Relaxed point defects in TiPtGe (F-43m)

Each is one defect in a periodic cell, named by the atoms that it adds and removes. Nearby atoms may have rearranged, and its site needn't be the most stable one. Unless it was free, the lattice is the bulk crystal's, which may come from another functional.

One interstitial H atom (Ge16HPt16Ti16, charge +1), relaxed in r2SCAN:
49
Lattice="-5.9472 5.9472 -5.9472 5.9472 5.9472 -5.9472 -5.9472 -5.9472 -5.9472" pbc="T T T"
Pt -7.409 4.447 -16.339
Ge -5.931 5.94 -14.851
Ge -2.881 8.935 -14.774
Pt -4.447 4.448 -13.377
Ge -8.903 -0.007 -11.877
Ti -8.86 2.975 -11.929
Ge -5.922 2.956 -11.881
Ti -2.98 2.952 -11.885
Ti -5.931 5.928 -11.881
Ge -2.961 5.927 -11.88
Ti -2.956 8.9 -11.862
Pt -4.446 1.468 -10.394
Pt -7.408 4.438 -10.395
Pt -1.484 4.438 -10.395
Pt -4.445 7.412 -10.395
Ti -8.904 -0.019 -8.905
Ge -5.932 -0.021 -8.909
Ti -2.958 -0.018 -8.908
Ti -5.912 2.954 -8.904
Ge -2.969 2.955 -8.901
Ti -0.032 2.974 -8.861
Ge -5.929 5.927 -8.903
Ti -2.959 5.928 -8.907
Ge 0.016 5.924 -8.906
Ge -2.953 8.901 -8.917
Ti 0.022 8.9 -8.912
Ge 2.985 8.901 -8.908
Pt -4.445 -1.51 -7.435
Pt -7.408 1.456 -7.412
Pt -1.476 1.469 -7.416
Pt -4.443 4.449 -7.411
Pt 1.5 4.437 -7.408
Pt -1.467 7.416 -7.425
Ge -6.011 -2.962 -6.012
Ti -5.93 -0.02 -5.933
Ge -2.959 -0.023 -5.93
Ge -5.927 2.954 -5.926
Ti -2.964 2.953 -5.928
Ge 0.01 2.954 -5.919
Ti -5.933 5.928 -5.935
Ti 0.016 5.929 -5.932
Ge 2.989 5.926 -5.926
H -4.451 -2.774 -4.455
Pt -4.445 -4.434 -4.448
Pt -4.445 1.46 -4.447
Pt -1.481 4.448 -4.448
Ti -2.961 -0.022 -2.961
Ti 0.012 2.951 -2.981
Pt -1.483 1.454 -1.483

One interstitial H atom (Ge16HPt16Ti16, charge -1), loosely relaxed in r2SCAN:
49
Lattice="-5.9472 5.9472 -5.9472 5.9472 5.9472 -5.9472 -5.9472 -5.9472 -5.9472" pbc="T T T"
Ge -5.929 5.921 -14.853
Pt -4.453 4.441 -13.378
Ti -0.019 0.019 -11.876
Ti -8.907 2.964 -11.906
Ge -5.941 2.961 -11.895
Ti -2.946 2.955 -11.873
Ti -5.955 5.935 -11.884
Ge -2.996 5.966 -11.921
Ge -0.009 8.922 -11.901
Pt -10.342 1.448 -10.448
Pt -4.47 1.489 -10.407
Pt -7.436 4.446 -10.406
Pt -1.522 4.531 -10.445
Pt 1.477 7.43 -10.41
Pt -1.484 10.392 -10.41
H -1.193 1.776 -10.126
Ti -0.16 2.824 -9.069
Ti -8.907 -0.01 -8.932
Ge -5.94 -0.001 -8.932
Ti -2.938 0.029 -8.944
Ti -5.957 2.973 -8.924
Ge -3.001 2.989 -8.904
Ge 2.936 2.966 -8.927
Ge 0.002 5.911 -8.92
Ti 2.961 5.932 -8.928
Ti -2.98 5.96 -8.932
Ti -0.002 8.906 -8.927
Ge 2.969 8.909 -8.917
Pt -4.451 -1.48 -7.458
Pt -7.435 1.49 -7.45
Pt -1.522 1.451 -7.362
Pt -4.475 4.465 -7.431
Pt 1.492 4.457 -7.439
Pt -1.482 7.432 -7.448
Ge -5.929 -2.959 -5.973
Ti -5.955 0.011 -5.96
Ge 0.002 2.974 -5.982
Ti 2.962 2.967 -5.964
Ge -2.951 5.926 -5.968
Ti -0.001 5.935 -5.961
Ge 2.962 5.937 -5.956
Ge -2.996 -0.027 -5.929
Ti -2.98 2.965 -5.936
Pt 1.476 1.486 -4.465
Pt -1.482 4.448 -4.463
Ge -0.01 -0.007 -2.971
Ti -0.002 2.969 -2.989
Ge 2.969 2.976 -2.984
Pt -1.485 1.486 -1.503

One interstitial H atom (Ge16HPt16Ti16, atomic moments summing to 0.8 μB), loosely relaxed in r2SCAN:
49
Lattice="-5.9472 5.9472 -5.9472 5.9472 5.9472 -5.9472 -5.9472 -5.9472 -5.9472" pbc="T T T"
Ge -5.939 5.929 -14.867
Pt -4.46 4.44 -13.385
Ti -8.917 2.959 -11.911
Ge -5.952 2.958 -11.901
Ti -2.967 2.966 -11.894
Ti -5.955 5.928 -11.895
Ge -2.995 5.954 -11.917
Ti -2.982 8.911 -11.909
Ge -0.012 8.912 -11.903
Pt -10.368 1.457 -10.437
Pt -4.467 1.481 -10.413
Pt -7.441 4.444 -10.414
Pt -1.51 4.503 -10.435
Pt 1.475 7.424 -10.415
Pt -1.489 10.397 -10.413
H -1.115 1.925 -10.028
Ti -0.068 2.906 -8.987
Ti -8.917 -0.016 -8.936
Ge -5.952 -0.008 -8.935
Ti -2.965 0.002 -8.928
Ti -5.961 2.963 -8.932
Ge -2.99 2.972 -8.917
Ge 2.953 2.967 -8.925
Ti -2.987 5.947 -8.933
Ge 0.005 5.926 -8.919
Ti -0.007 8.906 -8.931
Ge 2.966 8.906 -8.927
Pt -4.459 -1.489 -7.456
Pt -7.441 1.481 -7.451
Pt -1.49 7.424 -7.451
Pt -1.508 1.459 -7.393
Pt -4.477 4.456 -7.439
Pt 1.483 4.45 -7.445
Ge -5.938 -2.974 -5.965
Ti -5.955 0 -5.966
Ge 0.006 2.974 -5.967
Ge -2.963 5.925 -5.968
Ti -0.008 5.936 -5.959
Ge 2.965 5.938 -5.954
Ti 5.939 5.943 -5.952
Ge -2.994 -0.023 -5.939
Ti -2.987 2.961 -5.948
Pt 1.475 1.48 -4.471
Pt -1.49 4.444 -4.471
Ti -2.982 -0.014 -2.984
Ge -0.012 -0.01 -2.981
Ti -0.007 2.964 -2.99
Ge 2.966 2.966 -2.987
Pt -1.489 1.482 -1.498
